Relaxed surfaces of WO3 (P21/c)

Miller indices refer to the conventional cell with roughly a = 7.3 Å, b = 7.5 Å, c = 10.5 Å, beta = 133.1°. A slab's termination, or an adsorbate's site, needn't be the most stable one. Unless it was free, the lattice is the bulk crystal's, which may come from another functional.

A (001) slab with O added as an adsorbate (O25W8), relaxed in r2SCAN with the first 14 atoms held:
33
Lattice="7.3412 0 0 0 7.5537 0 0 0 22.5652" pbc="T T F"
O 5.828 3.901 5.936
O 1.835 7.482 5.92
W 5.659 3.957 7.611
W 1.959 7.385 7.597
O 3.845 0.04 7.793
O 3.768 3.746 7.752
O 2.002 5.567 7.869
O 5.608 5.769 7.923
O 1.94 1.854 7.998
O 5.677 1.935 7.97
O 0.166 3.818 8.111
O 0.106 7.523 8.055
W 5.619 0.169 8.386
W 2.003 3.624 8.385
O 5.436 3.91 9.987
O 2.117 7.448 9.972
O 5.508 0.111 10.111
O 2.179 3.683 10.093
W 5.588 3.764 11.723
W 1.998 7.402 11.687
O 0.116 3.459 11.777
O 0.174 0.272 12.023
O 5.981 5.75 12.023
O 1.712 5.65 12.05
O 2.198 1.778 12.177
O 5.359 1.959 12.151
O 3.774 3.984 12.168
O 3.794 7.307 12.248
W 1.921 3.593 12.379
W 5.664 0.148 12.455
O 5.909 4.964 13.268
O 1.715 3.704 14.049
O 5.774 0.121 14.13
